Relaxed structures: R-3m Bi3Se4(0001) on I41md TaAs(103)

8 cells of Bi3Se4(0001) on 5 of TaAs(103), with [14-50] along [3-5-1]; the film is strained by +3.9% and −0.7% in the plane and −2.4% along its normal. The learned potential PET-MAD placed the film on the substrate, for up to three pairs of terminations. DFT then relaxed up to 6 Å on each side of the interface, with the rest of the substrate held and the rest of the film rigid, and the same atoms of each slab alone.

The interface (50 As, 24 Bi, 32 Se and 50 Ta atoms), relaxed in r2SCAN+rVV10:
156
Lattice="-8.5936 -7.7868 0 8.5936 -7.7868 0 0 0 38.4" pbc="T T F"
As 0 -15.041 7.367
As -5.157 -7.254 7.367
As -1.719 -7.254 7.367
As 1.718 -7.254 7.367
As 5.156 -7.254 7.367
Ta -1.719 -13.176 7.768
Ta 1.719 -13.176 7.768
Ta -3.437 -5.389 7.768
Ta 0 -5.389 7.768
Ta 3.438 -5.389 7.768
Ta -5.158 -9.64 8.062
Ta -1.721 -9.64 8.062
Ta 1.717 -9.64 8.062
Ta 5.154 -9.64 8.062
Ta -0.002 -1.853 8.062
As -3.438 -11.448 8.443
As 0 -11.448 8.443
As 3.437 -11.448 8.443
As -1.719 -3.661 8.443
As 1.718 -3.661 8.443
Ta -6.874 -7.52 9.556
Ta -3.437 -7.52 9.556
Ta 0 -7.52 9.556
Ta 3.438 -7.52 9.556
Ta 6.875 -7.52 9.556
Ta -1.72 -12.059 10.402
Ta 1.718 -12.059 10.402
Ta -3.439 -4.273 10.402
Ta -0.001 -4.273 10.402
Ta 3.436 -4.273 10.402
As -5.157 -9.394 10.507
As -1.72 -9.394 10.507
As 1.718 -9.394 10.507
As 5.155 -9.394 10.507
As -0.001 -1.607 10.507
As 0 -13.949 11.071
As -5.156 -6.162 11.071
As -1.719 -6.162 11.071
As 1.719 -6.162 11.071
As 5.156 -6.162 11.071
Ta -3.437 -9.884 12.371
Ta 0 -9.884 12.371
Ta 3.437 -9.884 12.371
Ta -1.719 -2.097 12.371
Ta 1.719 -2.097 12.371
As -1.719 -11.743 13.022
As 1.719 -11.743 13.022
Ta -6.875 -6.56 13.015
Ta -3.437 -6.56 13.015
Ta 0 -6.56 13.015
Ta 3.437 -6.56 13.015
Ta 6.875 -6.56 13.015
As -3.437 -3.957 13.022
As 0 -3.957 13.022
As 3.437 -3.957 13.022
As -5.156 -8.419 13.666
As -1.719 -8.419 13.666
As 1.719 -8.419 13.666
As 5.156 -8.419 13.666
As 0 -0.632 13.666
Ta -3.438 -12.159 14.949
Ta 3.425 -12.169 14.942
Ta -1.715 -4.396 14.934
Ta 1.727 -4.374 14.946
Ta 0.005 -12.154 14.953
Ta -3.444 -8.859 15.613
Ta 0.011 -8.86 15.62
Ta -6.87 -8.841 15.621
Ta 3.429 -8.843 15.625
Ta 6.874 -8.832 15.599
As -3.45 -6.251 15.574
As 0.026 -6.252 15.582
As -6.888 -6.24 15.599
As 3.445 -6.24 15.594
As 6.877 -6.233 15.597
As 5.146 -10.689 16.183
As 0.004 -2.905 16.215
As -5.17 -10.707 16.282
As -1.719 -10.705 16.261
As 1.735 -10.716 16.307
Ta -1.719 -6.697 17.447
Ta -0.013 -14.439 17.516
Ta -5.153 -6.66 17.497
Ta 1.739 -6.691 17.506
Ta 5.166 -6.664 17.502
Ta -1.755 -3.401 18.037
Ta -3.423 -11.057 18.192
Ta -0.025 -11.062 18.207
Ta 3.562 -11.097 18.178
As 6.878 -8.565 18.232
As -6.902 -8.474 18.238
As -3.456 -8.489 18.2
As 0.007 -8.492 18.22
Ta 1.648 -3.252 18.19
As 3.497 -8.514 18.256
As -3.399 -5.255 18.807
As -0.002 -5.209 18.775
As -1.736 -12.98 18.89
As 1.731 -12.902 18.873
As 3.427 -5.128 18.856
Se -3.477 -10.695 20.736
Se 0.102 -10.715 20.747
Se 1.312 -3.113 20.817
Se 4.082 -11.116 20.879
Bi -1.371 -3.995 20.928
Se 6.839 -8.229 21.341
Se 2.458 -7.746 21.263
Se -5.832 -7.538 21.271
Se -1.756 -7.218 21.29
Bi -1.963 -13.288 21.679
Bi 3.531 -5.16 21.687
Bi 1.94 -12.597 21.775
Bi -3.695 -8.605 22.631
Bi 0.195 -8.576 22.634
Bi 4.447 -8.978 22.738
Bi 0.72 -1.024 22.652
Se -1.746 -10.363 24.538
Se 2.487 -10.399 24.521
Se 2.589 -2.538 24.548
Se 0.391 -14.218 24.559
Se 4.683 -6.466 24.601
Se -3.912 -6.387 24.629
Se 0.421 -6.387 24.629
Se -1.753 -2.524 24.57
Bi -3.901 -11.619 26.115
Bi 0.396 -11.619 26.115
Bi -6.05 -7.726 26.115
Bi -1.753 -7.726 26.115
Bi 2.544 -7.726 26.115
Bi 6.841 -7.726 26.115
Bi -3.901 -3.832 26.115
Bi 0.396 -3.832 26.115
Se -1.753 -12.956 27.704
Se 2.544 -12.956 27.704
Se -3.901 -9.063 27.704
Se 0.395 -9.063 27.704
Se 4.692 -9.063 27.704
Se -1.753 -5.169 27.704
Se 2.544 -5.169 27.704
Se 0.395 -1.276 27.704
Bi 0.399 -14.316 29.652
Bi -1.75 -10.422 29.652
Bi 2.547 -10.423 29.652
Bi -3.898 -6.529 29.652
Bi 0.399 -6.529 29.652
Bi 4.696 -6.529 29.652
Bi -1.75 -2.636 29.652
Bi 2.547 -2.636 29.652
Se -3.9 -11.731 30.997
Se 0.396 -11.73 30.997
Se -6.049 -7.837 30.997
Se -1.752 -7.837 30.997
Se 2.545 -7.837 30.997
Se 6.841 -7.837 30.997
Se -3.901 -3.944 30.997
Se 0.396 -3.944 30.997

The strained slab of R-3m Bi3Se4(0001) alone (24 Bi and 32 Se atoms), relaxed in r2SCAN+rVV10:
56
Lattice="-8.5936 -7.7868 0 8.5936 -7.7868 0 0 0 23.04" pbc="T T F"
Se -3.901 -11.608 6.639
Se 0.396 -11.608 6.639
Se -6.049 -7.715 6.639
Se -1.752 -7.715 6.639
Se 2.544 -7.715 6.639
Se 6.841 -7.715 6.639
Se -3.901 -3.821 6.639
Se 0.396 -3.821 6.639
Bi -1.75 -12.913 7.984
Bi 2.547 -12.913 7.984
Bi -3.898 -9.02 7.984
Bi 0.399 -9.02 7.984
Bi 4.695 -9.02 7.984
Bi -1.75 -5.126 7.984
Bi 2.547 -5.126 7.984
Bi 0.399 -1.233 7.984
Se 0.396 -14.275 9.932
Se -1.753 -10.382 9.932
Se 2.544 -10.382 9.932
Se -3.901 -6.488 9.932
Se 0.396 -6.488 9.932
Se 4.693 -6.488 9.932
Se -1.753 -2.595 9.932
Se 2.544 -2.595 9.932
Bi -3.9 -11.71 11.519
Bi 0.397 -11.71 11.519
Bi -6.049 -7.816 11.519
Bi -1.752 -7.816 11.519
Bi 2.545 -7.816 11.519
Bi 6.842 -7.816 11.519
Bi -3.9 -3.923 11.519
Bi 0.397 -3.923 11.519
Se -1.752 -13.047 13.108
Se 2.545 -13.047 13.108
Se -3.9 -9.153 13.108
Se 0.397 -9.153 13.108
Se 4.693 -9.153 13.108
Se -1.752 -5.26 13.108
Se 2.545 -5.26 13.108
Se 0.397 -1.367 13.108
Bi 0.4 -14.407 15.056
Bi -1.749 -10.513 15.056
Bi 2.548 -10.513 15.056
Bi -3.897 -6.62 15.056
Bi 0.4 -6.62 15.056
Bi 4.697 -6.62 15.056
Bi -1.749 -2.726 15.056
Bi 2.548 -2.726 15.056
Se -3.899 -11.821 16.401
Se 0.397 -11.821 16.401
Se -6.048 -7.928 16.401
Se -1.751 -7.928 16.401
Se 2.546 -7.928 16.401
Se 6.843 -7.928 16.401
Se -3.899 -4.034 16.401
Se 0.397 -4.034 16.401
